Relaxed structures: Pnma TiSi(001) on P63/mmc VP(10-10)

5 cells of TiSi(001) on 6 of VP(10-10), with [1-20] along [1-210]; the film is strained by +3.1% and −4.0% in the plane and +0.4% along its normal. The learned potential PET-MAD placed the film on the substrate, for up to three pairs of terminations. DFT then relaxed up to 6 Å on each side of the interface, with the rest of the substrate held and the rest of the film rigid, and the same atoms of each slab alone.

The interface (60 P, 50 Si, 50 Ti and 60 V atoms), relaxed in r2SCAN+rVV10:
220
Lattice="-9.4118 0 0 -3.1373 -12.3906 0 0 0 38.4" pbc="T T F"
P -10.984 -10.842 6.727
P -7.846 -10.842 6.727
P -4.709 -10.842 6.727
P -7.846 -4.647 6.727
P -4.709 -4.647 6.727
P -1.572 -4.647 6.727
V -9.416 -12.286 7.793
V -6.279 -12.286 7.793
V -3.142 -12.286 7.793
V -9.415 -9.4 7.794
V -6.278 -9.4 7.794
V -3.141 -9.4 7.794
V -9.416 -6.091 7.793
V -6.279 -6.091 7.793
V -3.142 -6.091 7.793
V -9.415 -3.205 7.794
V -6.278 -3.205 7.794
V -3.141 -3.205 7.794
P -10.982 -7.744 8.474
P -7.845 -7.744 8.474
P -4.708 -7.744 8.474
P -7.845 -1.549 8.474
P -4.708 -1.549 8.474
P -1.571 -1.549 8.474
P -9.412 -10.843 9.558
P -6.274 -10.843 9.558
P -3.137 -10.843 9.558
P -9.412 -4.647 9.558
P -6.274 -4.647 9.558
P -3.137 -4.647 9.558
V -10.982 -9.271 10.391
V -7.845 -9.271 10.391
V -4.707 -9.271 10.391
V -10.982 -6.219 10.39
V -7.845 -6.219 10.39
V -4.708 -6.219 10.39
V -7.845 -3.076 10.391
V -4.707 -3.076 10.391
V -1.57 -3.076 10.391
V -7.845 -0.024 10.39
V -4.708 -0.024 10.39
V -1.571 -0.024 10.39
P -9.412 -7.744 11.293
P -6.275 -7.744 11.293
P -3.138 -7.744 11.293
P -9.412 -1.549 11.293
P -6.275 -1.549 11.293
P -3.138 -1.549 11.293
P -10.98 -10.842 12.186
P -7.843 -10.842 12.186
P -4.706 -10.842 12.186
P -7.843 -4.646 12.186
P -4.706 -4.646 12.186
P -1.569 -4.646 12.186
V -9.412 -9.293 13.091
V -6.274 -9.293 13.091
V -3.137 -9.293 13.091
V -9.412 -6.195 13.091
V -6.275 -6.195 13.091
V -3.137 -6.195 13.091
V -9.412 -3.098 13.091
V -6.274 -3.098 13.091
V -3.137 -3.098 13.091
V -6.274 0 13.091
V -3.137 0 13.091
V 0 0 13.091
P -10.98 -7.744 13.997
P -7.843 -7.744 13.997
P -4.706 -7.744 13.997
P -7.843 -1.549 13.997
P -4.706 -1.549 13.997
P -1.569 -1.549 13.997
P -9.41 -10.821 14.891
P -6.277 -10.846 14.918
P -3.155 -10.847 14.898
P -6.242 -4.665 14.89
P -9.403 -4.64 14.896
P -3.152 -4.628 14.902
V -1.589 -6.179 15.746
V -10.939 -12.351 15.802
V -7.893 -12.32 15.85
V -11.022 -9.308 15.783
V -7.821 -9.313 15.837
V -4.71 -9.31 15.807
V -7.8 -6.206 15.777
V -4.696 -6.209 15.829
V -7.771 -3.122 15.792
V -4.74 -3.101 15.815
V -1.578 -3.037 15.877
V -1.589 -0.023 15.922
P -9.418 -7.756 16.541
P -9.238 -1.571 16.558
P -3.324 -1.502 16.641
P -3.149 -7.793 16.711
P -6.242 -7.796 16.758
P -6.283 -1.503 16.759
P -11.027 -10.838 17.645
P -7.737 -4.667 17.603
P -1.582 -4.633 17.605
P -4.691 -10.79 17.678
P -4.676 -4.633 17.652
P -7.88 -10.733 17.847
P -1.553 -1.616 17.996
V -9.394 -6.205 18.171
V -3.076 -6.202 18.338
V -9.665 -9.145 18.411
V -9.317 -3.161 18.381
V -9.385 -0.042 18.361
V -6.176 -6.188 18.47
V -3.19 -3.066 18.451
V -9.459 -12.364 18.574
V -6.251 -12.376 18.585
V -6.261 -3.078 18.552
V -3.16 -9.309 18.667
V -6.124 -9.248 18.727
P -7.908 -7.724 19.18
P -4.774 -1.478 19.379
P -10.891 -7.306 19.532
P -7.938 -1.62 19.525
P -4.513 -7.638 19.559
Si -4.428 -11.446 20.287
Ti -4.073 -4.818 20.439
Ti -8.412 -9.806 20.476
Ti -1.01 -1.675 20.483
Ti -11.273 -11.708 20.596
Si -8.91 -6.213 20.595
Si -6.566 -4.553 20.554
Si -10.932 -9.186 20.714
Si -3.37 -2.358 20.826
Ti -6.411 -7.093 20.957
Si -1.609 -4.222 21.492
Ti -5.902 -2.163 21.585
Si -8.931 -11.952 21.657
Ti -6.419 -12.078 21.797
Si -6.361 -9.479 21.784
Ti -3.886 -9.364 21.751
Si -8.39 -1.799 21.843
Si -4.02 -6.858 21.899
Ti -10.956 -6.853 21.992
Ti -8.513 -4.366 22.065
Ti -3.738 -12.355 23.005
Ti -10.571 -9.964 23.094
Ti -8.181 -7.517 23.079
Ti -5.67 -5.08 23.102
Si -8.104 -10.208 23.177
Si -3.159 -5.104 23.202
Si -0.699 -2.627 23.196
Ti -3.131 -2.53 23.219
Si -7.503 -0.156 23.207
Si -5.682 -7.716 23.321
Si -3.435 -10.091 24.227
Si -5.383 -2.686 24.211
Si -2.809 -0.206 24.249
Si -10.361 -7.63 24.291
Si -7.86 -5.174 24.31
Ti -5.928 -10.012 24.402
Ti -3.432 -7.456 24.409
Ti -10.359 -4.961 24.35
Ti -7.87 -2.524 24.363
Ti -5.303 -0.081 24.363
Ti -11.24 -11.917 25.619
Ti -8.722 -9.47 25.604
Ti -3.725 -4.484 25.633
Ti -1.204 -2.001 25.634
Si -4.314 -11.781 25.73
Si -11.216 -9.303 25.73
Ti -6.234 -6.961 25.659
Si -8.706 -6.825 25.73
Si -6.196 -4.346 25.73
Si -3.686 -1.868 25.73
Si -9.02 -11.78 26.775
Si -6.51 -9.302 26.775
Si -4 -6.824 26.775
Si -1.491 -4.346 26.775
Si -8.393 -1.867 26.775
Ti -6.54 -11.915 26.871
Ti -4.03 -9.437 26.871
Ti -10.932 -6.959 26.871
Ti -8.422 -4.481 26.871
Ti -5.912 -2.003 26.871
Ti -10.65 -9.969 28.14
Ti -8.14 -7.491 28.14
Ti -5.63 -5.013 28.14
Ti -3.12 -2.535 28.14
Ti -0.611 -0.056 28.14
Si -8.171 -10.106 28.204
Si -5.662 -7.627 28.204
Si -3.152 -5.149 28.204
Si -10.054 -2.671 28.204
Si -7.544 -0.193 28.204
Si -3.457 -10.116 29.282
Ti -5.945 -9.969 29.344
Si -10.359 -7.638 29.282
Ti -3.435 -7.491 29.344
Si -7.85 -5.16 29.282
Ti -10.337 -5.013 29.344
Si -5.34 -2.682 29.282
Ti -7.827 -2.535 29.344
Si -2.83 -0.204 29.282
Ti -5.317 -0.057 29.344
Ti -11.247 -11.958 30.584
Ti -8.737 -9.48 30.584
Ti -6.227 -7.002 30.584
Ti -3.717 -4.524 30.584
Ti -1.207 -2.045 30.584
Si -4.319 -11.781 30.841
Si -11.222 -9.303 30.841
Si -8.712 -6.824 30.841
Si -6.202 -4.346 30.841
Si -3.692 -1.868 30.841
Ti -6.691 -11.754 31.675
Ti -4.181 -9.276 31.675
Ti -11.083 -6.798 31.675
Ti -8.573 -4.32 31.675
Ti -6.063 -1.842 31.675
Si -9.111 -11.72 31.788
Si -6.601 -9.242 31.788
Si -4.091 -6.764 31.788
Si -1.581 -4.286 31.788
Si -8.483 -1.808 31.788

The strained slab of Pnma TiSi(001) alone (50 Si and 50 Ti atoms), relaxed in r2SCAN+rVV10:
100
Lattice="-9.4118 0 0 -3.1373 -12.3906 0 0 0 25.6" pbc="T T F"
Si -4.388 -11.67 7.216
Si -11.29 -9.192 7.216
Si -8.78 -6.714 7.216
Si -6.27 -4.236 7.216
Si -3.76 -1.757 7.216
Ti -11.377 -11.698 7.33
Ti -8.867 -9.22 7.33
Ti -6.358 -6.742 7.33
Ti -3.848 -4.263 7.33
Ti -1.338 -1.785 7.33
Si -9.019 -11.705 8.17
Si -6.51 -9.227 8.17
Si -4 -6.749 8.17
Si -1.49 -4.271 8.17
Si -8.392 -1.793 8.17
Ti -6.512 -11.915 8.458
Ti -4.002 -9.437 8.458
Ti -10.904 -6.959 8.458
Ti -8.394 -4.481 8.458
Ti -5.884 -2.003 8.458
Si -8.14 -10.064 9.74
Ti -10.631 -9.919 9.687
Si -5.631 -7.586 9.74
Ti -8.121 -7.441 9.687
Si -3.121 -5.108 9.74
Ti -5.611 -4.963 9.687
Si -10.023 -2.63 9.741
Ti -3.101 -2.485 9.687
Si -7.513 -0.152 9.741
Ti -0.592 -0.007 9.687
Si -3.441 -10.062 10.841
Si -10.343 -7.584 10.841
Si -7.833 -5.106 10.841
Si -5.323 -2.628 10.841
Si -2.813 -0.15 10.841
Ti -8.439 -12.384 10.886
Ti -5.929 -9.906 10.886
Ti -3.42 -7.428 10.886
Ti -10.322 -4.95 10.886
Ti -7.812 -2.472 10.886
Ti -11.221 -11.881 12.166
Ti -8.712 -9.403 12.166
Ti -6.202 -6.925 12.166
Ti -3.692 -4.447 12.166
Ti -1.182 -1.969 12.166
Si -4.293 -11.734 12.278
Si -11.195 -9.256 12.278
Si -8.685 -6.778 12.278
Si -6.175 -4.299 12.278
Si -3.665 -1.821 12.278
Si -8.999 -11.733 13.324
Si -6.489 -9.255 13.324
Si -3.98 -6.777 13.324
Si -1.47 -4.299 13.324
Si -8.372 -1.82 13.324
Ti -6.519 -11.868 13.42
Ti -4.009 -9.39 13.42
Ti -10.911 -6.912 13.42
Ti -8.401 -4.434 13.42
Ti -5.892 -1.956 13.42
Ti -10.629 -9.922 14.688
Ti -8.119 -7.444 14.688
Ti -5.609 -4.966 14.688
Ti -3.1 -2.488 14.688
Ti -0.59 -0.009 14.688
Si -8.151 -10.059 14.753
Si -5.641 -7.58 14.753
Si -3.131 -5.102 14.753
Si -10.033 -2.624 14.753
Si -7.523 -0.146 14.753
Si -3.437 -10.069 15.831
Si -10.339 -7.591 15.831
Si -7.829 -5.113 15.831
Si -5.319 -2.635 15.831
Si -2.809 -0.157 15.831
Ti -5.924 -9.922 15.893
Ti -3.414 -7.444 15.893
Ti -10.316 -4.966 15.893
Ti -7.806 -2.488 15.893
Ti -5.297 -0.01 15.893
Ti -11.226 -11.911 17.133
Ti -8.716 -9.433 17.133
Ti -6.206 -6.955 17.133
Ti -3.696 -4.476 17.133
Ti -1.187 -1.998 17.133
Si -4.299 -11.734 17.389
Si -11.201 -9.255 17.389
Si -8.691 -6.777 17.389
Si -6.181 -4.299 17.389
Si -3.671 -1.821 17.389
Ti -6.67 -11.707 18.224
Ti -4.16 -9.229 18.224
Ti -11.062 -6.751 18.224
Ti -8.552 -4.273 18.224
Ti -6.043 -1.795 18.224
Si -9.09 -11.673 18.337
Si -6.58 -9.195 18.337
Si -4.071 -6.717 18.337
Si -1.561 -4.239 18.337
Si -8.463 -1.761 18.337
